Relaxed structures: PtGa with Co on 1 of 12 Pt sites and Al on 4 of 12 Ga sites

The cell and atoms relaxed within their starting symmetry. The learned potential PET-MAD chose the sites of any additives.

The crystal (Al4CoGa8Pt11), relaxed in r2SCAN:
24
Lattice="6.9214 0.0014 -0.0015 -3.4595 5.991 -0.0021 -0.0019 -0.004 8.4699" pbc="T T T"
Pt 3.482 3.963 0.559
Al 3.473 0.004 0.797
Pt 5.869 0.572 1.703
Pt 1.753 1.751 1.685
Pt -0.675 3.599 1.688
Al 4.123 2.388 2.546
Ga -2.369 5.361 2.545
Ga 1.734 4.243 2.58
Pt 3.509 0.047 3.399
Ga -0.027 1.986 3.6
Pt 2.441 2.651 4.482
Pt -1.792 3.876 4.513
Co 2.683 5.562 4.545
Ga 1.709 0.283 5.391
Ga 4.531 1.358 5.381
Ga 0.645 4.373 5.378
Pt -0.046 1.964 6.168
Ga 3.447 4.011 6.428
Pt 1.78 5.795 7.341
Pt 2.786 1.583 7.35
Pt -1.025 4.578 7.37
Al 0.664 0.355 8.201
Al 5.201 2.226 8.215
Ga 1.083 3.336 8.201
